Relaxed structures: La2IrRh3Ga4

One point defect at a time was put into La2IrRh3Ga4: Ga vacancy (next to 1 Ga, 2 Ir and 2 Rh); Rh vacancy (site 3 of 3); N interstitial. The perfect cell has 30 atoms. Its lattice was held, and the atoms relaxed.

La2IrRh3Ga4 (P-4m2), relaxed in r2SCAN:
{"group": "P-4m2", "cell": {"a": 4.312, "c": 10.117}, "sites": [["Ga", "2g", 0, 0.5, 0.1174], ["Ga", "2g", 0, 0.5, 0.3803], ["Ir", "1d", 0, 0, 0.5], ["La", "2g", 0, 0.5, 0.7483], ["Rh", "1a", 0, 0, 0], ["Rh", "1b", 0.5, 0.5, 0], ["Rh", "1c", 0.5, 0.5, 0.5]]}

La2IrRh3Ga4 (P-4m2), relaxed in PBEsol:
{"group": "P-4m2", "cell": {"a": 4.266, "c": 10.056}, "sites": [["Ga", "2g", 0, 0.5, 0.1202], ["Ga", "2g", 0, 0.5, 0.3774], ["Ir", "1d", 0, 0, 0.5], ["La", "2g", 0, 0.5, 0.7486], ["Rh", "1a", 0, 0, 0], ["Rh", "1b", 0.5, 0.5, 0], ["Rh", "1c", 0.5, 0.5, 0.5]]}

A neutral Ga vacancy (next to 1 Ga, 2 Ir and 2 Rh) in La2IrRh3Ga4 (P-4m2), 30-atom cell, relaxed in r2SCAN:
29
Lattice="4.3116 4.3116 0 -8.6231 4.3116 0 0 0 10.1172" pbc="T T T"
Ga -6.446 4.289 1.194
Ga -2.177 4.335 1.194
Ga 2.156 4.312 1.177
La 0 2.156 2.509
La 0.035 6.424 2.631
La -4.347 6.511 2.631
Ga -6.467 4.325 3.876
Ga -2.156 4.298 3.876
Ga 2.156 4.312 3.921
Ir 0.001 0.166 5.106
Rh -1.936 2.154 5.137
Rh 1.936 2.158 5.137
Ir -0.001 4.146 5.106
Ir -4.312 4.312 5.073
Rh -2.156 6.467 5.075
Ga 0.078 6.404 6.16
Ga -4.389 6.53 6.16
La -6.488 4.327 7.501
La -2.135 4.296 7.501
La 2.156 4.312 7.499
Ga -4.317 2.166 8.876
Ga -4.307 6.457 8.876
Ga 0 2.156 8.984
Rh -2.172 2.167 10.113
Rh -4.312 4.312 10.085
Rh -0.011 4.331 10.109
Rh -6.451 6.456 10.113
Rh -2.156 6.467 10.08
Rh -4.301 8.604 10.109

A neutral Ga vacancy (next to 1 Ga, 2 Ir and 2 Rh) in La2IrRh3Ga4 (P-4m2), 30-atom cell, relaxed in PBEsol:
29
Lattice="4.2663 4.2663 0 -8.5326 4.2663 0 0 0 10.0563" pbc="T T T"
Ga -6.379 4.247 1.212
Ga -2.153 4.286 1.212
Ga 2.133 4.266 1.196
La 0 2.133 2.475
La -4.302 6.444 2.619
La 0.036 6.355 2.619
Ga -2.126 4.248 3.827
Ga -6.406 4.284 3.827
Ga 2.133 4.266 3.881
Ir -4.266 4.266 5.041
Rh -2.133 6.399 5.041
Ir 0.003 0.191 5.104
Rh -1.91 2.133 5.129
Rh 1.91 2.133 5.129
Ir -0.003 4.075 5.104
Ga 0.075 6.33 6.146
Ga -4.342 6.469 6.146
La -6.409 4.274 7.462
La -2.124 4.258 7.462
La 2.133 4.266 7.467
Ga -4.27 2.139 8.796
Ga 0 2.133 8.849
Ga -4.263 6.393 8.796
Rh -2.141 2.144 10.042
Rh -4.266 4.266 10.024
Rh -0.011 4.276 10.041
Rh -6.391 6.389 10.042
Rh -2.133 6.399 10.022
Rh -4.256 8.523 10.041

A neutral Rh vacancy (site 3 of 3) in La2IrRh3Ga4 (P-4m2), 30-atom cell, relaxed in r2SCAN:
{"group": "C222", "cell": {"a": 6.097, "b": 18.292, "c": 10.117}, "sites": [["Ga", "4k", 0.25, 0.25, 0.1133], ["Ga", "4k", 0.25, 0.25, 0.3755], ["Ga", "8l", 0.2218, 0.4227, 0.6002], ["Ga", "8l", 0.2466, 0.4179, 0.878], ["Ir", "2d", 0, 0, 0.5], ["Ir", "4h", 0, 0.3276, 0.5], ["La", "4k", 0.25, 0.25, 0.7472], ["La", "8l", 0.2424, 0.0836, 0.2541], ["Rh", "2a", 0, 0, 0], ["Rh", "2b", 0, 0.5, 0], ["Rh", "4g", 0, 0.1639, 0], ["Rh", "4g", 0, 0.3349, 0], ["Rh", "4h", 0, 0.1645, 0.5]]}

A neutral Rh vacancy (site 3 of 3) in La2IrRh3Ga4 (P-4m2), 30-atom cell, relaxed in PBEsol:
{"group": "C222", "cell": {"a": 6.033, "b": 18.1, "c": 10.056}, "sites": [["Ga", "4k", 0.25, 0.25, 0.1139], ["Ga", "4k", 0.25, 0.25, 0.3714], ["Ga", "8l", 0.2172, 0.4236, 0.6022], ["Ga", "8l", 0.2456, 0.4184, 0.8733], ["Ir", "2d", 0, 0, 0.5], ["Ir", "4h", 0, 0.3266, 0.5], ["La", "4k", 0.25, 0.25, 0.7478], ["La", "8l", 0.2407, 0.084, 0.2536], ["Rh", "2a", 0, 0, 0], ["Rh", "2b", 0, 0.5, 0], ["Rh", "4g", 0, 0.1629, 0], ["Rh", "4g", 0, 0.3358, 0], ["Rh", "4h", 0, 0.1642, 0.5]]}

A neutral N interstitial in La2IrRh3Ga4 (P-4m2), 30-atom cell, relaxed in r2SCAN:
31
Lattice="4.3116 4.3116 0 -8.6231 4.3116 0 0 0 10.1172" pbc="T T T"
Rh -2.135 6.439 0.002
Ga -6.464 4.372 0.848
Ga -2.136 4.304 1.224
Ga 2.125 4.376 1.198
La 0.089 2.101 2.537
La -4.347 2.199 2.545
N -6.417 5.338 2.49
La -4.369 6.448 2.538
Ga -2.136 4.305 3.808
Ga 2.129 4.373 3.824
Ga -6.466 4.382 4.146
Ir -0.007 4.34 5.048
Rh -2.138 6.447 5.038
Ir -0.085 0.051 5.128
Rh -2.174 2.184 5.061
Ir -4.222 4.346 5.137
Rh 2.153 2.295 5.214
Ga -4.319 2.163 6.278
Ga -0.05 2.211 6.296
Ga -4.258 6.515 6.294
La -2.144 4.315 7.569
La 2.123 4.309 7.579
La -6.454 4.372 7.56
Ga -4.316 2.159 8.905
Ga -0.053 2.212 8.892
Ga -4.259 6.512 8.9
Rh 2.151 2.298 9.946
Rh -0.087 0.051 10.032
Rh -4.216 4.339 10.023
Rh -2.177 2.187 10.108
Rh -0.013 4.34 10.115

A neutral N interstitial in La2IrRh3Ga4 (P-4m2), 30-atom cell, relaxed in PBEsol:
31
Lattice="4.2663 4.2663 0 -8.5326 4.2663 0 0 0 10.0563" pbc="T T T"
Ga -6.393 4.306 0.909
Ga -2.119 4.259 1.233
Ga 2.104 4.323 1.213
La 0.038 2.108 2.519
La -4.279 2.154 2.53
N -6.369 5.42 2.468
La -4.288 6.398 2.521
Ga -2.117 4.262 3.769
Ga 2.109 4.319 3.775
Ga -6.397 4.329 4.055
Rh -2.149 2.156 5.034
Ir -0.005 4.29 5.023
Rh -2.116 6.387 5.01
Ir -0.076 0.047 5.085
Ir -4.188 4.296 5.096
Rh 2.131 2.255 5.157
Ga -4.274 2.139 6.266
Ga -0.04 2.179 6.282
Ga -4.219 6.442 6.275
La -6.388 4.323 7.517
La -2.123 4.267 7.521
La 2.108 4.254 7.537
Ga -0.038 2.179 8.821
Ga -4.224 6.436 8.826
Ga -0.007 6.399 8.823
Rh 2.13 2.251 9.925
Rh -0.078 0.043 9.984
Rh -2.153 2.159 10.039
Rh -4.18 4.285 9.969
Rh -0.014 4.289 10.052
Rh -2.114 6.372 10.054
